Relaxed structures: P-3m1 Ge2Sb2Te5(0001) on R-3m YOF(0001)

3 cells of Ge2Sb2Te5(0001) on 4 of YOF(0001), with [01-10] along [1-210]; the film is strained by +3.0% and +3.0% in the plane and −2.9% along its normal. The learned potential PET-MAD placed the film on the substrate, for up to three pairs of terminations. DFT then relaxed up to 6 Å on each side of the interface, with the rest of the substrate held and the rest of the film rigid, and the same atoms of each slab alone.

The strained slab of P-3m1 Ge2Sb2Te5(0001) alone (12 Ge, 12 Sb and 30 Te atoms), relaxed in r2SCAN+rVV10:
54
Lattice="7.5721 0 0 -3.786 6.5576 0 0 0 44.8" pbc="T T F"
Te 6.335 2.025 7.032
Te 2.55 4.211 7.032
Te -1.236 6.396 7.033
Sb 3.733 2.129 8.678
Sb -0.053 4.314 8.678
Sb 3.733 6.5 8.678
Te 1.287 2.028 10.649
Te 5.073 4.213 10.649
Te 1.287 6.399 10.649
Ge 2.412 0.021 12.297
Ge 6.199 2.207 12.297
Ge 2.412 4.393 12.297
Te 3.803 2.034 13.977
Te 0.017 4.22 13.977
Te 3.803 6.406 13.977
Ge 4.934 0.03 15.678
Ge 1.148 2.216 15.678
Ge 4.934 4.402 15.678
Te 6.312 2.052 17.3
Te 2.526 4.237 17.3
Te -1.26 6.423 17.3
Sb 3.708 2.162 19.277
Sb -0.078 4.348 19.277
Sb 3.708 6.534 19.277
Te 1.254 2.061 20.918
Te 5.04 4.247 20.918
Te 1.254 6.433 20.918
Te 6.309 2.053 23.888
Te 2.523 4.239 23.888
Te -1.263 6.425 23.888
Sb 3.718 2.146 25.537
Sb -0.068 4.332 25.537
Sb 3.718 6.518 25.537
Te 1.26 2.044 27.496
Te 5.046 4.23 27.496
Te 1.26 6.416 27.496
Ge 2.412 0.021 29.13
Ge 6.199 2.207 29.13
Ge 2.412 4.393 29.13
Te 3.803 2.034 30.811
Te 0.017 4.22 30.811
Te 3.803 6.406 30.811
Ge 4.934 0.03 32.511
Ge 1.148 2.216 32.511
Ge 4.934 4.402 32.511
Te 6.325 2.036 34.161
Te 2.539 4.222 34.161
Te -1.247 6.408 34.161
Sb 3.724 2.155 36.127
Sb -0.062 4.341 36.127
Sb 3.724 6.527 36.127
Te 1.276 2.042 37.777
Te 5.062 4.228 37.777
Te 1.276 6.414 37.777
